Relaxed surfaces of Ni3Ir (Pnma)

Miller indices refer to the conventional cell with roughly a = 4.5 Å, b = 8.3 Å, c = 5.1 Å. A slab's termination, or an adsorbate's site, needn't be the most stable one. Unless it was free, the lattice is the bulk crystal's, which may come from another functional.

A (010) slab (8 Ir and 24 Ni atoms, net moment 18.5 μB), relaxed in RPBE with the first 16 atoms held:
32
Lattice="4.5209 0 0 0 5.1439 0 0 0 29.0684" pbc="T T F"
Ir 1.89 0.654 5.949
Ir 4.151 1.918 5.949
Ni 1.889 3.251 5.924
Ni 4.149 4.465 5.924
Ni 3.387 0.632 8.025
Ni 1.127 1.94 8.025
Ni 3.395 3.212 7.997
Ni 1.135 4.504 7.997
Ni 0.37 0.668 10.12
Ni 2.631 1.903 10.12
Ir 0.355 3.217 10.12
Ir 2.616 4.499 10.12
Ni 3.383 0.633 12.211
Ni 1.122 1.939 12.211
Ni 3.399 3.205 12.239
Ni 1.138 4.511 12.239
Ir 1.904 0.646 14.328
Ir 4.165 1.926 14.328
Ni 1.89 3.241 14.329
Ni 4.15 4.474 14.329
Ni 3.379 0.629 16.446
Ni 1.119 1.943 16.446
Ni 3.404 3.21 16.429
Ni 1.144 4.506 16.429
Ni 0.368 0.664 18.508
Ni 2.628 1.908 18.508
Ir 0.359 3.208 18.556
Ir 2.619 4.508 18.556
Ni 3.403 0.651 20.589
Ni 1.143 1.921 20.589
Ni 3.392 3.198 20.629
Ni 1.132 4.518 20.629

A (010) slab with O added as an adsorbate (16 Ir, 48 Ni and 1 O atoms, net moment 36.7 μB), relaxed in RPBE with the first 32 atoms held:
65
Lattice="4.5209 5.1439 0 -4.5209 5.1439 0 0 0 29.0684" pbc="T T F"
Ir -0.37 1.918 5.949
Ni -2.632 3.251 5.924
Ni 1.889 3.251 5.924
Ni -0.372 4.465 5.924
Ir -2.631 5.798 5.949
Ir 1.89 5.798 5.949
Ir -0.37 7.062 5.949
Ni -0.372 9.609 5.924
Ni 1.127 1.94 8.025
Ni -1.126 3.212 7.997
Ni -3.386 4.504 7.997
Ni 1.135 4.504 7.997
Ni -1.134 5.776 8.025
Ni 3.387 5.776 8.025
Ni 1.127 7.084 8.025
Ni -1.126 8.356 7.997
Ni 0.37 0.668 10.12
Ir 0.355 3.217 10.12
Ir -1.905 4.499 10.12
Ir 2.616 4.499 10.12
Ni 0.37 5.812 10.12
Ni -1.89 7.047 10.12
Ni 2.631 7.047 10.12
Ir 0.355 8.36 10.12
Ni 1.122 1.939 12.211
Ni -1.122 3.205 12.239
Ni -3.383 4.511 12.239
Ni 1.138 4.511 12.239
Ni -1.138 5.776 12.211
Ni 3.383 5.776 12.211
Ni 1.122 7.083 12.211
Ni -1.122 8.348 12.239
Ir -0.356 1.926 14.327
Ni -2.629 3.24 14.326
Ni 1.889 3.24 14.326
Ni -0.37 4.474 14.331
Ir -2.615 5.789 14.328
Ir 1.905 5.787 14.327
Ir -0.354 7.07 14.329
Ni -0.37 9.618 14.325
Ni 1.113 1.94 16.445
Ni -1.121 3.207 16.424
Ni -3.379 4.506 16.418
Ni 1.141 4.504 16.427
Ni -1.142 5.769 16.442
Ni 3.388 5.773 16.444
Ni 1.119 7.083 16.448
Ni -1.122 8.35 16.419
Ni 0.354 0.665 18.533
Ir -1.91 4.501 18.54
Ir 2.621 4.504 18.522
Ni 0.369 5.805 18.505
Ni -1.901 7.047 18.491
Ni 2.626 7.043 18.504
Ir 0.359 3.216 18.568
Ir 0.358 8.347 18.551
Ni 1.133 1.914 20.581
Ni -1.111 3.244 20.62
Ni -3.404 4.519 20.615
Ni -1.186 5.788 20.572
Ni 1.107 7.092 20.647
Ni -1.119 8.288 20.592
Ni 1.142 4.486 20.694
Ni 3.412 5.781 20.663
O 1.896 5.826 21.739

A (010) slab with O added as an adsorbate (16 Ir, 48 Ni and 1 O atoms, net moment 37.7 μB), relaxed in RPBE with the first 32 atoms held:
65
Lattice="4.5209 5.1439 0 -4.5209 5.1439 0 0 0 29.0684" pbc="T T F"
Ir -0.37 1.918 5.949
Ni -2.632 3.251 5.924
Ni 1.889 3.251 5.924
Ni -0.372 4.465 5.924
Ir -2.631 5.798 5.949
Ir 1.89 5.798 5.949
Ir -0.37 7.062 5.949
Ni -0.372 9.609 5.924
Ni 1.127 1.94 8.025
Ni -1.126 3.212 7.997
Ni -3.386 4.504 7.997
Ni 1.135 4.504 7.997
Ni -1.134 5.776 8.025
Ni 3.387 5.776 8.025
Ni 1.127 7.084 8.025
Ni -1.126 8.356 7.997
Ni 0.37 0.668 10.12
Ir 0.355 3.217 10.12
Ir -1.905 4.499 10.12
Ir 2.616 4.499 10.12
Ni 0.37 5.812 10.12
Ni -1.89 7.047 10.12
Ni 2.631 7.047 10.12
Ir 0.355 8.36 10.12
Ni 1.122 1.939 12.211
Ni -1.122 3.205 12.239
Ni -3.383 4.511 12.239
Ni 1.138 4.511 12.239
Ni -1.138 5.776 12.211
Ni 3.383 5.776 12.211
Ni 1.122 7.083 12.211
Ni -1.122 8.348 12.239
Ir -0.354 1.928 14.328
Ni -2.628 3.242 14.331
Ni 1.893 3.242 14.33
Ni -0.368 4.476 14.332
Ir -2.615 5.789 14.326
Ir 1.906 5.791 14.33
Ir -0.353 7.072 14.328
Ni -0.368 9.619 14.329
Ni 1.124 1.949 16.444
Ni -1.109 3.211 16.433
Ni -3.377 4.508 16.427
Ni 1.147 4.506 16.433
Ni -1.142 5.776 16.446
Ni 3.374 5.776 16.446
Ni -1.111 8.357 16.429
Ni 1.119 7.091 16.45
Ni 0.369 0.665 18.476
Ir -1.905 4.505 18.546
Ni 0.369 5.81 18.493
Ni -1.902 7.048 18.509
Ni 2.645 7.045 18.517
Ir 0.368 3.205 18.562
Ir 2.63 4.516 18.56
Ir 0.364 8.361 18.57
Ni -1.164 3.233 20.61
Ni 1.135 4.519 20.623
Ni -1.057 5.783 20.561
Ni 1.15 7.05 20.58
Ni -1.159 8.286 20.604
Ni 1.14 1.934 20.665
Ni -3.39 4.498 20.695
Ni 3.374 5.783 20.673
O 0.355 0.663 21.769
